Relaxed structures: Im-3m W(110) on P41212 TeO2(101)

12 cells of W(110) on 2 of TeO2(101), with [1-10] along [10-1]; the film is strained by +0.8% and +0.5% in the plane and −0.3% along its normal. The learned potential PET-MAD placed the film on the substrate, for up to three pairs of terminations. DFT then relaxed up to 6 Å on each side of the interface, with the rest of the substrate held and the rest of the film rigid, and the same atoms of each slab alone.

The interface (O80Te40W72), relaxed in r2SCAN+rVV10:
192
Lattice="0 8.9761 0 -9.5518 0 0 0 0 46.08" pbc="T T F"
O -5.684 0.232 6.74
O -0.908 0.232 6.74
Te -4.819 7.467 6.841
Te -0.043 7.467 6.841
O -8.831 5.413 6.983
O -4.055 5.413 6.983
O -5.524 2.971 7.24
O -0.748 2.971 7.24
Te -6.876 1.696 7.57
Te -2.1 1.696 7.57
O -6.179 6.709 7.92
O -1.404 6.709 7.92
O -8.517 8.15 8.329
O -3.741 8.15 8.329
Te -9.382 4.393 8.464
Te -4.606 4.393 8.464
O -7.988 3.124 8.72
O -3.212 3.124 8.72
O -6.44 1.051 9.308
O -1.664 1.051 9.308
O -7.931 5.573 9.612
O -3.155 5.573 9.612
Te -7.28 7.318 9.602
Te -2.504 7.318 9.602
Te -4.866 1.395 10.752
Te -0.091 1.395 10.752
O -8.893 7.744 10.913
O -4.117 7.744 10.913
O -5.422 3.183 10.963
O -0.646 3.183 10.963
O -5.924 5.796 11.47
O -1.148 5.796 11.47
Te -7.055 4.29 11.773
Te -2.279 4.29 11.773
O -6.008 0.507 11.976
O -1.233 0.507 11.976
O -8.396 1.86 12.396
O -3.62 1.86 12.396
Te -9.443 7.053 12.599
Te -4.667 7.053 12.599
O -8.319 5.567 12.886
O -3.543 5.567 12.886
O -7.82 8.14 13.409
O -3.044 8.14 13.409
O -6.507 3.693 13.475
O -1.731 3.693 13.475
Te -7.273 0.957 13.61
Te -2.497 0.957 13.61
Te -4.885 3.952 14.806
Te -0.109 3.952 14.806
O -8.895 1.215 14.941
O -4.119 1.215 14.941
O -5.432 5.744 15.006
O -0.656 5.744 15.006
O -5.931 8.317 15.529
O -1.155 8.317 15.529
Te -7.055 6.831 15.816
Te -2.279 6.831 15.816
O -6.008 3.049 16.02
O -1.233 3.049 16.02
O -8.396 4.401 16.439
O -3.62 4.401 16.439
Te -9.443 0.618 16.643
Te -4.667 0.618 16.643
O -8.319 8.109 16.93
O -3.543 8.109 16.93
O -7.82 1.705 17.453
O -3.044 1.705 17.453
O -6.507 6.234 17.518
O -1.731 6.234 17.518
Te -7.273 3.498 17.654
Te -2.497 3.498 17.654
Te -4.885 6.493 18.849
Te -0.109 6.493 18.849
O -8.895 3.756 18.985
O -4.119 3.756 18.985
O -5.432 8.285 19.05
O -0.656 8.285 19.05
O -5.931 1.882 19.573
O -1.155 1.882 19.573
Te -7.055 0.396 19.86
Te -2.279 0.396 19.86
O -6.008 5.59 20.063
O -1.233 5.59 20.063
O -8.396 6.942 20.483
O -3.62 6.942 20.483
Te -9.404 3.163 20.716
Te -4.592 3.159 20.723
O -3.486 1.66 20.933
O -8.298 1.693 21.041
O -2.996 4.286 21.335
O -1.744 8.64 21.544
O -7.927 4.341 21.578
Te -2.414 6.024 21.583
O -6.553 8.707 21.555
Te -7.205 6.084 21.688
Te -0.38 0.129 23.136
Te -5.133 0.405 23.099
O -8.515 6.728 23.198
O -4.232 3.182 23.329
O -1.483 1.643 23.443
O -1.098 4.833 23.492
O -5.22 7.694 23.731
O -1.276 7.633 24.036
O -6.612 1.339 24.058
Te -3.016 2.567 24.536
Te -0.142 6.03 24.485
O -3.862 0.877 24.704
O -7.285 4.2 24.797
Te -8.076 2.186 24.896
O -9.024 0.438 24.975
Te -5.726 4.889 25.693
O -4.894 3.18 26.125
Te -3.171 7.586 26.322
Te -6.602 7.848 26.293
O -7.251 2.134 26.69
O -3.005 2.345 27.203
O -0.135 2.454 27.214
O -1.608 4.759 27.169
O -0.084 7.041 27.213
W -4.704 3.2 28.152
W -6.515 0.92 28.283
W -8.016 3.248 28.293
W -6.434 5.445 28.291
W -3.179 5.504 28.331
W -3.244 0.836 28.441
W -1.635 3.174 28.414
W -0.071 5.435 28.408
W -4.868 7.695 28.431
W -0.072 0.946 28.515
W -8.113 7.7 28.477
W -1.566 7.76 28.474
W -4.854 0.946 30.536
W -6.41 3.195 30.491
W -4.842 5.401 30.527
W -1.665 0.931 30.608
W -8.001 0.955 30.561
W -3.257 3.177 30.565
W -0.04 3.181 30.601
W -8.015 5.411 30.582
W -1.663 5.412 30.567
W -3.251 7.64 30.639
W -6.437 7.66 30.613
W -0.057 7.639 30.685
W -6.426 0.924 32.798
W -3.263 0.92 32.812
W -0.062 0.917 32.825
W -8.003 3.15 32.786
W -4.84 3.155 32.783
W -1.658 3.159 32.792
W -6.426 5.389 32.794
W -3.258 5.387 32.808
W -0.057 5.388 32.82
W -4.842 7.639 32.801
W -1.663 7.638 32.82
W -8.004 7.652 32.818
W -8.021 0.903 35.025
W -4.838 0.903 35.025
W -1.654 0.903 35.025
W -6.429 3.147 35.025
W -3.246 3.147 35.025
W -0.062 3.147 35.025
W -8.021 5.391 35.025
W -4.838 5.391 35.025
W -1.654 5.391 35.025
W -6.429 7.635 35.025
W -3.246 7.635 35.025
W -0.062 7.635 35.025
W -6.427 0.9 37.243
W -3.243 0.9 37.243
W -0.059 0.9 37.243
W -8.019 3.144 37.243
W -4.835 3.144 37.243
W -1.651 3.144 37.243
W -6.427 5.388 37.243
W -3.243 5.388 37.243
W -0.059 5.388 37.243
W -8.019 7.632 37.243
W -4.835 7.632 37.243
W -1.651 7.632 37.243
W -8.013 0.897 39.383
W -4.829 0.897 39.383
W -1.645 0.897 39.383
W -6.421 3.141 39.383
W -3.237 3.141 39.383
W -0.053 3.141 39.383
W -8.013 5.385 39.383
W -4.829 5.385 39.383
W -1.645 5.385 39.383
W -6.421 7.629 39.383
W -3.237 7.629 39.383
W -0.053 7.629 39.383

The strained slab of Im-3m W(110) alone (W72), relaxed in r2SCAN+rVV10:
72
Lattice="0 8.9761 0 -9.5518 0 0 0 0 24" pbc="T T F"
W -6.416 0.992 6.526
W -3.232 0.992 6.526
W -0.048 0.992 6.526
W -8.008 3.236 6.526
W -4.824 3.236 6.525
W -1.64 3.236 6.525
W -6.416 5.48 6.526
W -3.232 5.48 6.525
W -0.049 5.48 6.526
W -8.008 7.724 6.526
W -4.824 7.723 6.526
W -1.64 7.724 6.525
W -8.009 0.992 8.667
W -4.826 0.992 8.667
W -1.642 0.992 8.667
W -6.418 3.236 8.667
W -3.234 3.236 8.667
W -0.05 3.236 8.667
W -8.009 5.48 8.667
W -4.825 5.48 8.667
W -1.641 5.48 8.667
W -6.418 7.724 8.667
W -3.234 7.724 8.667
W -0.05 7.724 8.667
W -6.418 0.993 10.894
W -3.234 0.993 10.894
W -0.05 0.993 10.894
W -8.01 3.237 10.894
W -4.826 3.237 10.894
W -1.642 3.237 10.894
W -6.418 5.481 10.894
W -3.234 5.481 10.894
W -0.05 5.481 10.894
W -8.01 7.725 10.894
W -4.826 7.725 10.894
W -1.642 7.725 10.894
W -8.011 0.993 13.115
W -4.827 0.993 13.115
W -1.643 0.993 13.115
W -6.418 3.237 13.115
W -3.235 3.237 13.115
W -0.051 3.237 13.115
W -8.011 5.481 13.115
W -4.827 5.481 13.115
W -1.643 5.481 13.115
W -6.418 7.725 13.115
W -3.235 7.725 13.115
W -0.051 7.725 13.115
W -6.416 0.991 15.334
W -3.232 0.991 15.334
W -0.048 0.991 15.334
W -8.008 3.235 15.334
W -4.824 3.235 15.334
W -1.64 3.235 15.334
W -6.416 5.479 15.334
W -3.232 5.479 15.334
W -0.048 5.479 15.334
W -8.008 7.723 15.334
W -4.824 7.723 15.334
W -1.64 7.723 15.334
W -8.002 0.988 17.474
W -4.818 0.988 17.474
W -1.634 0.988 17.474
W -6.41 3.232 17.474
W -3.226 3.232 17.474
W -0.042 3.232 17.474
W -8.002 5.476 17.474
W -4.818 5.476 17.474
W -1.634 5.476 17.474
W -6.41 7.72 17.474
W -3.226 7.72 17.474
W -0.042 7.72 17.474
